Relaxed point defects in Sc3CuSiS7 (P63)

Each is one defect in a periodic cell, named by the atoms that it adds and removes. Nearby atoms may have rearranged, and its site needn't be the most stable one. Unless it was free, the lattice is the bulk crystal's, which may come from another functional.

One S vacancy (Cu6S41Sc18Si6, charge +2), loosely relaxed in r2SCAN:
71
Lattice="9.3596 0 -5.7929 -4.6798 8.1057 -5.7929 4.6798 8.1057 5.7929" pbc="T T T"
Cu 4.661 8.094 -10.905
Sc 4.96 5.201 -8.633
S 6.615 7.206 -8.287
S 4.528 10.347 -8.265
S 2.886 6.913 -8.225
Cu 4.667 8.173 -8.047
S 7.894 11.971 -7.257
S -0.213 8.886 -7.201
S 6.421 3.523 -7.129
Sc 7.365 7.119 -5.905
Sc 9.203 2.783 -5.832
Sc 2.322 6.299 -5.779
Sc 4.361 11.02 -5.81
Sc -2.029 6.831 -5.722
Sc 6.912 14.555 -5.492
S 2.743 9.026 -5.369
S 6.44 9.39 -5.364
S 7.428 1.025 -5.256
S 4.986 5.933 -5.302
S -2.892 9.298 -5.323
S 9.467 14.044 -5.266
Cu 4.695 8.085 -5.153
S 1.538 4.223 -4.262
S 0.2 7.249 -4.295
S 9.532 7.316 -4.333
S 2.901 12.717 -4.322
S 0.023 10.738 -4.182
S 6.19 12.372 -4.243
S 4.68 2.721 -4.124
S 9.313 10.854 -4.148
Si -0.022 5.352 -3.346
Si 4.628 13.51 -3.342
Si 10.26 5.88 -2.998
Sc 0.507 13.093 -3.01
Sc 2.411 1.683 -2.925
Sc 2 9.301 -2.939
Sc 11.243 9.47 -2.913
Sc -2.285 9.885 -2.885
Sc 7.049 9.897 -2.89
Sc 6.659 1.226 -2.829
Sc 4.834 5.199 -2.83
S 2.889 6.906 -2.488
S 6.651 7.021 -2.508
S 4.533 10.217 -2.432
Cu 4.745 8.061 -2.252
S 11.965 7.017 -2.22
S 6.412 3.521 -1.45
S 3.055 3.785 -1.38
S -0.197 8.891 -1.4
S 9.102 8.95 -1.413
S 1.815 11.524 -1.384
S 7.778 11.977 -1.367
S -0.056 5.356 -1.187
S 9.369 5.413 -1.154
S 4.653 13.491 -1.214
Si 4.674 2.693 -0.527
Si 0.018 10.812 -0.494
Si 9.331 10.839 -0.459
Sc 2.261 6.383 -0.105
Sc 7.338 6.899 -0.055
Sc 4.362 11.005 0
S 4.772 5.915 0.44
S 2.729 9.034 0.5
S 6.459 9.271 0.454
Cu 4.664 8.067 0.702
S 1.581 4.343 1.532
S 2.909 12.667 1.532
S 9.469 7.339 1.571
S 6.562 7.075 3.414
Cu 4.594 7.961 3.446
S 4.519 10.153 3.379

One S vacancy (Cu6S41Sc18Si6, charge -2), loosely relaxed in r2SCAN:
71
Lattice="9.3596 0 -5.7929 -4.6798 8.1057 -5.7929 4.6798 8.1057 5.7929" pbc="T T T"
Cu 4.639 8.107 -10.92
S 6.618 7.162 -8.257
S 4.489 10.285 -8.259
S 2.882 6.939 -8.152
Cu 4.69 8.135 -7.986
S -0.146 8.883 -7.208
S 7.795 11.965 -7.212
S 6.448 3.587 -7.112
Sc 6.868 14.402 -5.914
Sc 7.465 6.918 -5.845
Sc 4.425 11.121 -5.842
Sc 9.043 3.063 -5.74
Sc 2.355 6.389 -5.75
Sc -2.028 6.859 -5.717
S 7.41 1.007 -5.381
S 2.783 9.109 -5.26
S -2.876 9.262 -5.327
S 6.489 9.32 -5.347
S 9.449 14.047 -5.289
S 4.9 5.928 -5.184
Cu 4.706 8.098 -5.085
S 1.619 4.296 -4.273
S 0.217 7.307 -4.326
S 9.475 7.253 -4.291
S 6.248 12.355 -4.274
S 2.933 12.7 -4.272
S 0.006 10.794 -4.166
S 4.689 2.717 -4.136
S 9.372 10.827 -4.143
Si 8.985 5.214 -3.624
Si 0.031 5.411 -3.385
Si 4.693 13.492 -3.368
Sc 6.67 1.236 -2.958
Sc 2.435 1.673 -2.858
Sc 2.023 9.368 -2.861
Sc -2.333 9.889 -2.939
Sc 7.093 9.864 -2.938
Sc 0.303 13.27 -2.926
Sc 9.622 13.305 -2.884
Sc 11.456 9.394 -2.787
Sc 4.809 5.24 -2.732
S 6.627 7.069 -2.437
S 2.843 6.957 -2.287
S 4.582 10.257 -2.326
Cu 4.716 8.095 -2.192
S 6.41 3.518 -1.46
S 3.077 3.766 -1.367
S -0.209 8.939 -1.433
S 9.188 8.942 -1.443
S 1.74 11.617 -1.398
S 7.815 11.952 -1.389
S 9.311 5.373 -1.299
S -0.018 5.395 -1.215
S 4.702 13.502 -1.233
Si 4.695 2.689 -0.514
Si -0.01 10.836 -0.489
Si 9.373 10.832 -0.475
Sc 7.443 6.801 -0.032
Sc 4.48 11.009 0.101
Sc 2.21 6.379 0.192
S 4.815 5.917 0.451
S 6.534 9.242 0.516
S 2.758 9.106 0.562
Cu 4.689 8.086 0.662
S 1.507 4.253 1.523
S 9.589 7.285 1.479
S 2.966 12.697 1.501
S 2.869 6.923 3.288
S 6.629 7.109 3.418
S 4.587 10.272 3.408
Cu 4.694 8.091 3.546

One S vacancy (Cu6S41Sc18Si6, charge +1, atomic moments summing to 0.7 μB), relaxed in r2SCAN:
71
Lattice="9.3596 0 -5.7929 -4.6798 8.1057 -5.7929 4.6798 8.1057 5.7929" pbc="T T T"
Cu 4.658 8.104 -10.915
Sc 4.976 5.214 -8.634
S 6.618 7.203 -8.289
S 4.533 10.345 -8.263
S 2.883 6.917 -8.24
Cu 4.669 8.169 -8.053
S 7.891 11.952 -7.259
S -0.207 8.893 -7.204
S 6.422 3.531 -7.118
Sc 7.37 7.021 -5.861
Sc 9.162 2.842 -5.789
Sc 2.319 6.294 -5.797
Sc 4.392 11.004 -5.807
Sc -2.046 6.85 -5.698
Sc 6.912 14.577 -5.485
S 2.742 9.038 -5.374
S 6.449 9.365 -5.358
S 7.413 1.014 -5.254
S 4.929 5.927 -5.31
S -2.894 9.306 -5.322
S 9.462 14.049 -5.268
Cu 4.686 8.084 -5.158
S 1.544 4.225 -4.269
S 0.207 7.251 -4.306
S 9.537 7.335 -4.329
S 2.902 12.707 -4.327
S 0.022 10.743 -4.186
S 9.327 10.854 -4.152
S 6.191 12.38 -4.247
S 4.664 2.713 -4.129
Si -0.014 5.358 -3.352
Si 4.622 13.507 -3.345
Si 10.257 5.884 -3.011
Sc 0.494 13.096 -2.999
Sc 2.393 1.679 -2.902
Sc 4.839 5.189 -2.853
Sc 2.008 9.305 -2.94
Sc 11.271 9.474 -2.903
Sc -2.288 9.85 -2.89
Sc 7.057 9.875 -2.912
Sc 6.669 1.248 -2.837
S 2.886 6.91 -2.478
S 6.649 7.019 -2.51
S 4.535 10.216 -2.427
S 11.979 7.009 -2.216
Cu 4.745 8.06 -2.247
S 6.409 3.533 -1.454
S 3.059 3.791 -1.383
S -0.182 8.881 -1.405
S 9.112 8.949 -1.418
S 1.814 11.529 -1.386
S 7.776 11.971 -1.381
S -0.049 5.361 -1.198
S 9.372 5.414 -1.161
S 4.644 13.491 -1.219
Si 4.676 2.7 -0.53
Si 0.022 10.799 -0.499
Si 9.327 10.839 -0.465
Sc 2.253 6.39 -0.097
Sc 7.332 6.891 -0.058
Sc 4.375 11.002 0.006
S 4.77 5.918 0.453
S 2.738 9.043 0.503
S 6.466 9.269 0.466
Cu 4.668 8.069 0.705
S 1.586 4.348 1.527
S 2.915 12.671 1.53
S 9.451 7.335 1.569
S 6.558 7.072 3.428
Cu 4.597 7.975 3.445
S 4.511 10.165 3.387

One Cu vacancy (Cu5S42Sc18Si6, charge -1), relaxed in r2SCAN:
71
Lattice="9.3596 0 -5.7929 -4.6798 8.1057 -5.7929 4.6798 8.1057 5.7929" pbc="T T T"
S 2.879 6.926 -8.202
S 6.609 7.129 -8.204
S 4.565 10.26 -8.201
Cu 4.684 8.105 -7.945
S 6.428 3.503 -7.2
S -0.173 8.889 -7.202
S 7.787 11.918 -7.201
Sc 9.096 2.831 -5.75
Sc 2.262 6.414 -5.794
Sc 7.351 6.857 -5.792
Sc 4.425 11.044 -5.794
Sc 7.038 14.564 -5.755
Sc -2.097 6.915 -5.749
S 7.517 0.897 -5.315
S 4.789 5.94 -5.277
S 2.754 9.093 -5.279
S -2.985 9.246 -5.316
S 6.492 9.275 -5.28
S 9.502 14.163 -5.312
Cu 4.676 8.101 -5.057
S 1.551 4.309 -4.303
S 7.611 4.587 -4.307
S 0.168 7.328 -4.307
S 9.534 7.294 -4.304
S 6.263 12.402 -4.307
S 2.955 12.715 -4.302
S 4.672 2.698 -4.151
S 0.002 10.811 -4.151
S 9.36 10.8 -4.151
Si -0.012 5.423 -3.382
Si 9.352 5.383 -3.384
Si 4.702 13.511 -3.384
Sc 6.698 1.216 -2.979
Sc -2.291 9.804 -2.983
Sc 9.639 13.295 -2.976
Sc 4.967 5.162 -2.871
Sc 1.993 9.33 -2.87
Sc 7.087 9.823 -2.871
Sc 2.407 1.682 -2.844
Sc 11.382 9.345 -2.845
Sc 0.257 13.287 -2.845
S 2.871 6.922 -2.38
S 6.617 7.123 -2.383
S 4.564 10.269 -2.377
Cu 4.686 8.105 -2.165
S 6.434 3.479 -1.417
S 3.125 3.812 -1.404
S -0.2 8.897 -1.416
S 9.175 8.901 -1.404
S 1.74 11.595 -1.404
S 7.806 11.934 -1.414
S 0 5.389 -1.248
S 9.376 5.407 -1.25
S 4.67 13.517 -1.249
Si 4.687 2.688 -0.495
Si -0.016 10.807 -0.495
Si 9.366 10.816 -0.495
Sc 2.269 6.393 0.032
Sc 7.366 6.875 0.035
Sc 4.404 11.046 0.034
S 4.801 5.937 0.511
S 2.745 9.085 0.51
S 6.49 9.288 0.51
Cu 4.677 8.101 0.71
S 1.559 4.271 1.489
S 9.562 7.317 1.489
S 2.922 12.727 1.49
S 2.873 6.923 3.376
S 6.616 7.124 3.376
S 4.565 10.269 3.381
Cu 4.685 8.106 3.577

One Sc vacancy (Cu6S42Sc17Si6, charge -3), relaxed in r2SCAN:
71
Lattice="9.3596 0 -5.7929 -4.6798 8.1057 -5.7929 4.6798 8.1057 5.7929" pbc="T T T"
Cu 4.698 8.179 -10.987
S 2.858 6.961 -8.201
S 6.594 7.116 -8.214
S 4.572 10.278 -8.196
Cu 4.687 8.126 -7.978
S -0.117 8.931 -7.271
S 6.414 3.555 -7.235
S 7.695 11.883 -7.176
Sc 2.26 6.447 -5.779
Sc -2.027 6.83 -5.789
Sc 7.401 6.805 -5.809
Sc 4.498 11.034 -5.788
Sc 6.944 14.608 -5.713
S 7.37 0.874 -5.364
S -2.757 9.186 -5.406
S 4.782 5.948 -5.323
S 9.465 14.069 -5.304
S 2.781 9.126 -5.228
S 6.51 9.246 -5.216
Cu 4.681 8.096 -5.02
S 0.187 7.335 -4.353
S 1.612 4.361 -4.27
S 7.536 4.644 -4.277
S 9.537 7.265 -4.312
S 6.265 12.396 -4.267
S 2.975 12.611 -4.278
S 4.675 2.702 -4.183
S 0.013 10.819 -4.168
S 9.35 10.801 -4.158
Si 9.339 5.334 -3.411
Si 0.016 5.463 -3.365
Si 4.678 13.472 -3.356
Sc -2.302 9.862 -3.056
Sc 6.726 1.285 -3.008
Sc 5.112 5.162 -2.938
Sc 11.427 9.4 -2.874
Sc 9.613 13.27 -2.891
Sc 2.344 1.744 -2.841
Sc 2.052 9.375 -2.788
Sc 7.073 9.802 -2.805
Sc 0.081 13.302 -2.83
S 2.872 6.942 -2.411
S 6.625 7.16 -2.302
Cu 4.681 8.106 -2.157
S 4.57 10.281 -2.23
S 6.466 3.505 -1.399
S 3.169 3.855 -1.439
S -0.234 8.916 -1.449
S 9.21 8.932 -1.434
S 1.646 11.657 -1.411
S 7.776 11.932 -1.392
S 0.005 5.447 -1.27
S 9.353 5.411 -1.248
S 4.68 13.493 -1.229
Si 4.702 2.712 -0.516
Si -0.069 10.81 -0.502
Si 9.388 10.842 -0.53
Sc 2.203 6.301 -0.015
Sc 7.309 6.766 0.112
Sc 4.492 10.917 0.308
S 2.7 9.036 0.446
S 4.785 5.924 0.533
S 6.541 9.23 0.51
Cu 4.668 8.09 0.653
S 9.475 7.274 1.517
S 2.957 12.738 1.497
S 1.631 4.312 1.553
S 4.528 10.299 3.108
S 2.865 6.978 3.436
S 6.572 7.076 3.356
Cu 4.691 8.17 3.493

One Sc vacancy (Cu6S42Sc17Si6, charge -2, atomic moments summing to 0.8 μB), loosely relaxed in r2SCAN:
71
Lattice="9.3596 0 -5.7929 -4.6798 8.1057 -5.7929 4.6798 8.1057 5.7929" pbc="T T T"
Cu 4.642 8.278 -10.929
Sc 4.945 5.185 -8.609
S 2.861 6.956 -8.171
S 6.6 7.138 -8.191
S 4.558 10.274 -8.2
Cu 4.683 8.129 -7.922
S -0.174 8.919 -7.257
S 6.426 3.531 -7.221
S 7.716 11.956 -7.137
Sc 2.281 6.436 -5.752
Sc -1.932 6.789 -5.845
Sc 7.409 6.808 -5.792
Sc 4.488 11.016 -5.774
Sc 6.882 14.493 -5.792
S 7.32 0.845 -5.356
S 4.799 5.943 -5.325
S -2.743 9.115 -5.344
S 9.472 14.175 -5.254
S 2.778 9.12 -5.225
S 6.507 9.257 -5.221
Cu 4.684 8.092 -5.017
S 1.613 4.343 -4.265
S 7.546 4.633 -4.281
S 0.198 7.329 -4.347
S 9.56 7.261 -4.315
S 6.268 12.385 -4.261
S 2.972 12.62 -4.29
S 4.68 2.692 -4.182
S -0.004 10.806 -4.168
S 9.357 10.849 -4.152
Si 9.35 5.326 -3.425
Si 0.019 5.456 -3.361
Si 4.679 13.468 -3.363
Sc 6.69 1.251 -2.956
Sc -2.307 9.885 -2.98
Sc 2.334 1.777 -2.893
Sc 5.11 5.157 -2.937
Sc 11.412 9.398 -2.919
Sc 0.091 13.307 -2.882
Sc 2.06 9.379 -2.779
Sc 7.067 9.803 -2.803
S 2.879 6.936 -2.431
S 6.629 7.159 -2.322
Cu 4.684 8.108 -2.171
S 4.562 10.282 -2.249
S 6.452 3.478 -1.403
S 3.146 3.847 -1.431
S 9.211 8.923 -1.449
S -0.239 8.956 -1.435
S 1.649 11.704 -1.411
S 7.78 11.931 -1.382
S 0.003 5.445 -1.269
S 9.338 5.394 -1.259
S 4.709 13.475 -1.237
Si 4.682 2.708 -0.516
Si -0.051 10.849 -0.49
Si 9.387 10.827 -0.529
Sc 2.208 6.282 -0.036
Sc 7.313 6.78 0.095
Sc 4.487 10.924 0.287
S 2.695 9.041 0.41
S 4.796 5.925 0.493
S 6.533 9.233 0.475
Cu 4.659 8.09 0.636
S 9.504 7.268 1.504
S 2.957 12.744 1.494
S 1.65 4.295 1.564
S 4.514 10.297 3.098
S 6.58 7.077 3.336
S 2.878 6.981 3.419
Cu 4.704 8.171 3.47

One interstitial S atom (Cu6S43Sc18Si6, charge -2), loosely relaxed in r2SCAN:
73
Lattice="9.3596 0 -5.7929 -4.6798 8.1057 -5.7929 4.6798 8.1057 5.7929" pbc="T T T"
Cu 4.844 8.112 -11.176
S 2.928 7.045 -8.275
S 4.658 10.149 -8.021
Cu 4.914 7.939 -7.782
S 6.543 3.322 -7.296
S -0.102 8.938 -7.288
S 7.667 11.868 -7.217
S 6.393 6.372 -7.074
Sc 8.965 2.974 -6.116
Sc -1.835 7.18 -5.995
Sc 2.302 6.353 -5.935
Sc 6.986 14.545 -5.81
Sc 4.544 11.032 -5.669
S 7.532 0.926 -5.303
S 2.73 9.219 -5.301
S 6.421 9.306 -5.004
Sc 6.958 6.806 -4.856
Cu 4.554 8.134 -4.938
S 4.504 5.956 -4.739
S 1.579 4.274 -4.385
S 0.391 7.335 -4.374
S 6.338 12.456 -4.251
S 3.002 12.667 -4.28
S 4.725 2.66 -4.169
S 7.65 4.374 -4.217
S 9.468 7.214 -4.232
S -0.022 10.845 -4.212
S 9.337 10.803 -4.218
S -2.849 7.681 -3.761
Si 0.083 5.443 -3.431
Si 4.728 13.536 -3.405
Si 9.358 5.269 -3.346
Sc -2.315 10.017 -3.212
Sc 10.014 13.326 -3.118
Sc 11.247 9.268 -2.974
Sc 6.868 1.364 -2.891
Sc 2.363 1.823 -2.912
Sc 1.827 9.318 -2.919
Sc 7.05 10.002 -2.676
Sc 0.194 13.331 -2.698
Sc 4.8 5.39 -2.397
S 4.546 10.385 -2.304
S 2.808 7.049 -2.195
S 6.601 7.179 -2.233
Cu 4.651 8.226 -2.173
S -0.399 8.887 -1.54
S 6.428 3.577 -1.388
S 3.113 3.863 -1.383
S 9.157 8.937 -1.407
S 1.658 11.535 -1.448
S 8.032 12.12 -1.433
S 0.138 5.354 -1.336
S 4.681 13.555 -1.282
S 9.374 5.372 -1.222
Si -0.115 10.737 -0.569
Si 4.701 2.729 -0.545
Si 9.449 10.83 -0.483
S 1.696 1.459 -0.324
Sc 2.216 6.421 0.131
S 0.104 14 0.096
Sc 7.307 6.855 0.238
Sc 4.353 10.998 0.159
S 2.639 9.037 0.428
S 6.461 9.33 0.396
S 4.764 5.942 0.542
Cu 4.633 8.129 0.572
S 1.527 4.206 1.43
S 9.563 7.316 1.446
S 2.964 12.87 1.403
S 4.415 10.278 3.001
S 6.631 7.175 3.108
S 2.844 6.92 3.315
Cu 4.669 8.135 3.391

One interstitial S atom (Cu6S43Sc18Si6, charge -1, atomic moments summing to 0.7 μB), relaxed in r2SCAN:
73
Lattice="9.3596 0 -5.7929 -4.6798 8.1057 -5.7929 4.6798 8.1057 5.7929" pbc="T T T"
Cu 4.84 8.079 -11.094
S 2.898 7.008 -8.281
S 4.629 10.191 -8.069
Cu 4.81 7.994 -7.775
S 6.518 3.358 -7.269
S -0.109 8.915 -7.263
S 6.403 6.472 -7.229
S 7.674 11.883 -7.224
Sc 8.995 2.998 -6.054
Sc 2.29 6.356 -5.917
Sc -1.803 7.094 -5.949
Sc 6.96 14.536 -5.814
Sc 4.505 11.049 -5.699
S 9.438 13.985 -5.652
S 7.531 0.931 -5.322
S 2.724 9.205 -5.302
S 6.416 9.328 -5.057
Cu 4.563 8.142 -4.967
S 4.588 5.958 -4.874
Sc 7.02 6.869 -4.935
S 1.586 4.286 -4.37
S 0.371 7.334 -4.356
S 6.312 12.448 -4.263
S 2.982 12.688 -4.285
S 4.718 2.685 -4.152
S 7.651 4.439 -4.234
S 9.496 7.259 -4.235
S 9.332 10.79 -4.213
S -0.001 10.853 -4.202
S -2.864 7.65 -3.674
Si 9.364 5.316 -3.352
Si 0.078 5.436 -3.415
Si 4.714 13.538 -3.406
Sc -2.306 10.056 -3.214
Sc 9.882 13.271 -3.135
Sc 6.838 1.333 -2.9
Sc 2.386 1.754 -2.888
Sc 1.858 9.322 -2.904
Sc 11.263 9.281 -2.947
Sc 7.042 9.985 -2.713
Sc 0.203 13.321 -2.738
Sc 4.802 5.31 -2.517
S 6.597 7.148 -2.298
S 4.543 10.362 -2.308
S 2.837 7.013 -2.248
Cu 4.665 8.201 -2.188
S -0.376 8.898 -1.534
S 6.428 3.558 -1.401
S 3.103 3.821 -1.386
S 9.146 8.932 -1.402
S 1.664 11.549 -1.443
S 7.99 12.092 -1.428
S 0.13 5.372 -1.316
S 4.686 13.531 -1.278
S 9.368 5.392 -1.226
Si -0.108 10.753 -0.569
Si 4.707 2.717 -0.536
Si 9.431 10.826 -0.475
S 1.737 1.426 -0.089
Sc 2.237 6.441 0.104
Sc 4.378 11.005 0.145
Sc 7.329 6.856 0.167
S 2.664 9.056 0.444
S 6.474 9.32 0.422
S 4.778 5.946 0.525
Cu 4.645 8.128 0.58
S 1.541 4.25 1.439
S 2.955 12.853 1.424
S 9.551 7.325 1.453
S 4.47 10.282 3.094
S 6.632 7.174 3.193
S 2.848 6.923 3.319
Cu 4.669 8.127 3.402

One interstitial Cu atom (Cu7S42Sc18Si6, charge +1), relaxed in r2SCAN:
73
Lattice="9.3596 0 -5.7929 -4.6798 8.1057 -5.7929 4.6798 8.1057 5.7929" pbc="T T T"
Cu 4.603 8.028 -10.828
Sc 7.001 9.826 -8.551
S 2.863 6.936 -8.218
S 6.636 7.094 -8.242
S 4.523 10.258 -8.16
Cu 4.703 8.081 -7.995
S -0.158 9.033 -7.272
S 6.422 3.482 -7.196
S 7.788 11.938 -7.193
Sc 9.061 2.967 -5.772
Sc 2.317 6.314 -5.826
Sc 7.383 6.88 -5.8
Sc 6.883 14.506 -5.779
Sc -2.204 6.611 -5.711
Sc 4.393 11.048 -5.735
S 4.837 5.943 -5.37
S 6.496 9.292 -5.363
S 7.421 1.002 -5.29
S 2.741 9.08 -5.309
S 9.407 13.981 -5.261
S -2.98 9.251 -5.221
Cu 4.679 8.104 -5.144
Cu -0.822 8.908 -5.04
S 1.571 4.227 -4.289
S 7.622 4.633 -4.31
S 0.29 7.17 -4.321
S 9.579 7.316 -4.331
S 6.234 12.404 -4.296
S 2.926 12.718 -4.292
S 0.075 10.845 -4.199
S 9.352 10.792 -4.154
S 4.687 2.719 -4.149
Si -0.022 5.291 -3.361
Si 9.381 5.416 -3.399
Si 4.666 13.513 -3.374
Sc 6.747 1.296 -2.872
Sc 2.394 1.795 -2.939
Sc 4.973 5.219 -2.946
Sc 11.354 9.349 -2.918
Sc 2.107 9.383 -2.855
Sc 7.114 9.813 -2.929
Sc 9.6 13.257 -2.825
Sc 0.248 13.357 -2.831
S 6.646 7.153 -2.456
S 2.912 6.945 -2.427
S 4.582 10.277 -2.441
Cu 4.723 8.119 -2.192
S -0.152 8.921 -1.458
S 6.49 3.622 -1.447
S 3.12 3.9 -1.411
S 9.18 8.893 -1.417
S 1.74 11.661 -1.391
S 7.781 11.91 -1.393
S 9.37 5.405 -1.259
S 0.007 5.393 -1.243
S 4.673 13.509 -1.236
Si 4.747 2.865 -0.56
Si -0.001 10.817 -0.503
Si 9.358 10.795 -0.487
Sc 2.315 6.375 -0.013
Sc 7.371 6.848 -0.017
Sc 4.438 11.007 -0.016
S 2.755 9.082 0.449
S 4.818 5.952 0.528
S 6.498 9.267 0.471
Cu 4.68 8.11 0.738
S 1.571 4.272 1.496
S 9.51 7.316 1.496
S 2.925 12.574 1.537
S 2.873 6.945 3.402
S 4.567 10.271 3.414
S 6.616 7.133 3.466
Cu 4.69 8.121 3.648

One interstitial Sc atom (Cu6S42Sc19Si6, charge +3), loosely relaxed in r2SCAN:
73
Lattice="9.3596 0 -5.7929 -4.6798 8.1057 -5.7929 4.6798 8.1057 5.7929" pbc="T T T"
Sc 4.711 8.193 -9.498
S 2.897 7.024 -8.098
S 6.531 7.167 -8.103
S 4.913 10.272 -8.015
S 6.539 3.45 -7.173
S 7.883 11.961 -7.193
S -0.383 8.86 -7.146
Cu 3.758 8.709 -7.023
Sc 9.193 3.102 -5.87
Sc -1.956 6.84 -5.902
Sc 6.803 14.099 -5.944
Sc 7.351 6.871 -5.699
Sc 2.305 6.474 -5.613
Sc 4.625 10.987 -5.596
S 4.827 5.938 -5.254
S -2.967 9.223 -5.253
S 9.483 14.213 -5.224
S 7.599 1.276 -5.057
S 2.823 9.126 -5.092
S 6.59 9.256 -5.133
Cu 4.773 8.075 -4.799
S 1.538 4.331 -4.284
S 7.675 4.603 -4.303
S 9.622 7.309 -4.292
S 0.094 7.36 -4.298
S 3.022 12.664 -4.299
S 4.6 2.753 -4.18
S 0.094 10.816 -4.161
S 6.353 12.377 -4.16
S 9.399 10.807 -4.127
Si 9.412 5.391 -3.399
Si -0.048 5.455 -3.393
Si 4.728 13.499 -3.346
Sc 6.193 1.109 -2.994
Sc 2.377 1.832 -2.991
Sc 11.348 9.34 -2.995
Sc 0.364 13.233 -2.988
Sc -1.997 9.825 -2.915
Sc 9.82 13.122 -2.868
Sc 4.993 5.16 -2.836
Sc 7.171 9.719 -2.713
Sc 2.175 9.403 -2.64
S 2.9 6.914 -2.456
S 6.676 7.082 -2.355
S 4.636 10.262 -2.345
Cu 4.739 8.073 -2.185
S 6.409 3.324 -1.494
S 3.079 3.819 -1.386
S -0.101 8.935 -1.364
S 9.331 8.856 -1.367
S 1.798 11.712 -1.35
S 7.908 11.93 -1.424
S 9.303 5.327 -1.258
S -0.005 5.481 -1.26
S 4.744 13.524 -1.222
Si 4.649 2.687 -0.5
Cu 13.277 7.919 -0.524
Si 0.078 10.848 -0.456
Si 9.434 10.79 -0.516
Sc 2.286 6.357 -0.055
Sc 7.355 6.844 0.088
Sc 4.427 11.065 0.051
S 4.848 5.916 0.397
S 2.766 9.07 0.37
S 6.526 9.311 0.388
Cu 4.711 8.095 0.479
S 9.656 7.264 1.421
S 1.639 4.293 1.503
S 2.89 12.747 1.493
Cu 4.82 8.142 3.055
S 6.687 7.078 3.222
S 4.552 10.288 3.288
S 2.954 6.967 3.392

One interstitial Sc atom (Cu6S42Sc19Si6, charge +2, atomic moments summing to 0.7 μB), relaxed in r2SCAN:
73
Lattice="9.3596 0 -5.7929 -4.6798 8.1057 -5.7929 4.6798 8.1057 5.7929" pbc="T T T"
Sc 4.698 8.203 -9.556
S 2.935 6.988 -8.125
S 6.553 7.196 -8.132
S 4.908 10.262 -8.028
S 6.508 3.496 -7.19
S 7.884 11.922 -7.209
S -0.377 8.855 -7.141
Cu 3.84 8.636 -7.022
Sc 6.836 14.012 -5.957
Sc 9.202 3.104 -5.863
Sc -1.934 6.904 -5.894
Sc 2.316 6.384 -5.698
Sc 7.343 6.861 -5.734
Sc 4.6 10.975 -5.635
S -2.943 9.252 -5.27
S 9.469 14.251 -5.297
S 4.843 5.938 -5.234
S 7.593 1.36 -5.054
S 2.834 9.125 -5.127
S 6.59 9.247 -5.131
Cu 4.773 8.071 -4.76
S 1.534 4.311 -4.274
S 7.668 4.62 -4.302
S 9.594 7.325 -4.288
S 0.16 7.359 -4.312
S 3.028 12.664 -4.296
S 4.604 2.743 -4.163
S 0.094 10.807 -4.153
S 6.348 12.324 -4.155
S 9.401 10.838 -4.127
Si 9.403 5.406 -3.401
Si -0.037 5.464 -3.397
Si 4.745 13.486 -3.355
Sc 6.232 1.086 -2.979
Sc 2.382 1.82 -2.966
Sc 11.335 9.363 -2.968
Sc 0.368 13.226 -2.971
Sc -2.002 9.746 -2.911
Sc 9.749 13.207 -2.88
Sc 5.003 5.151 -2.824
Sc 2.159 9.384 -2.687
Sc 7.157 9.732 -2.712
S 2.912 6.912 -2.43
S 6.679 7.086 -2.319
S 4.622 10.257 -2.326
Cu 4.743 8.076 -2.155
S 6.425 3.324 -1.48
S 3.1 3.822 -1.38
S -0.073 8.916 -1.354
S 9.312 8.885 -1.356
S 1.806 11.693 -1.353
S 7.877 11.946 -1.395
S 9.303 5.332 -1.259
S 0.004 5.487 -1.265
S 4.736 13.522 -1.232
Cu 13.106 7.969 -0.562
Si 4.663 2.681 -0.494
Si 0.088 10.832 -0.455
Si 9.429 10.82 -0.502
Sc 2.28 6.38 -0.032
Sc 7.363 6.855 0.121
Sc 4.407 11.063 0.07
S 4.847 5.918 0.422
S 2.763 9.073 0.409
S 6.523 9.313 0.406
Cu 4.709 8.098 0.5
S 9.702 7.241 1.412
S 1.635 4.318 1.505
S 2.894 12.783 1.482
Cu 4.8 8.118 3.075
S 6.692 7.091 3.22
S 4.541 10.271 3.3
S 2.921 6.956 3.374

One interstitial Si atom (Cu6S42Sc18Si7, charge +4), relaxed in r2SCAN:
73
Lattice="9.3596 0 -5.7929 -4.6798 8.1057 -5.7929 4.6798 8.1057 5.7929" pbc="T T T"
Cu 4.675 8.127 -10.948
Sc 7.022 9.747 -8.6
S 6.6 7.042 -8.356
S 2.815 7.019 -8.194
S 4.538 10.292 -8.234
Cu 4.701 8.101 -8.057
S 6.313 3.467 -7.318
S 7.708 11.9 -7.251
S 0.069 9.177 -7.176
Sc 2.249 5.983 -5.941
Sc 7.322 6.868 -5.895
Sc 4.521 11.27 -5.816
Sc 6.849 14.715 -5.697
Sc 9.241 2.953 -5.476
S 4.804 5.897 -5.5
Sc -2.173 6.716 -5.528
S 6.367 9.264 -5.435
S 7.454 1.063 -5.336
Cu 4.541 8.033 -5.28
S 9.384 14.055 -5.327
Si 0.743 8.915 -5.167
S -2.815 9.242 -5.243
S 2.802 9.303 -4.968
S 0.249 7.103 -4.4
S 9.548 7.359 -4.401
S 7.627 4.653 -4.319
S -0.035 10.711 -4.273
S 6.294 12.515 -4.317
S 2.972 12.717 -4.301
S 4.707 2.71 -4.162
S 1.624 4.101 -4.244
S 9.237 10.815 -4.227
Si 9.377 5.482 -3.414
Si 4.678 13.553 -3.395
Sc 5.003 5.237 -3.061
Sc 11.067 9.343 -3.061
Sc 6.823 1.404 -2.975
Si -0.08 4.296 -2.997
Sc 7.128 9.707 -3.012
Sc 2.48 1.714 -2.93
Sc 9.441 13.267 -2.861
S 6.663 7.135 -2.514
Sc 0.158 13.551 -2.533
S 2.953 6.918 -2.436
S 4.687 10.264 -2.443
Sc 2.315 9.37 -2.277
S 0.034 2.297 -2.163
Cu 4.769 8.088 -2.156
S 3.086 3.956 -1.501
S -0.169 8.896 -1.49
S 6.534 3.781 -1.445
S 9.116 8.856 -1.403
S 1.674 11.735 -1.371
S 7.677 11.828 -1.391
S 9.417 5.499 -1.274
S 4.619 13.478 -1.261
S -0.003 5.397 -1.219
Si 4.743 3.199 -0.553
Si -0.074 10.823 -0.573
Si 9.328 10.771 -0.511
Sc 4.593 10.977 -0.073
Sc 2.304 6.312 -0.049
Sc 7.375 6.762 -0.042
S 2.774 9.078 0.348
S 6.465 9.157 0.534
S 4.755 5.805 0.705
Cu 4.639 7.991 0.711
S 9.433 7.394 1.545
S 2.973 12.432 1.482
S 1.633 4.351 1.577
S 2.811 7.09 3.431
Cu 4.643 8.232 3.443
S 6.616 7.271 3.577
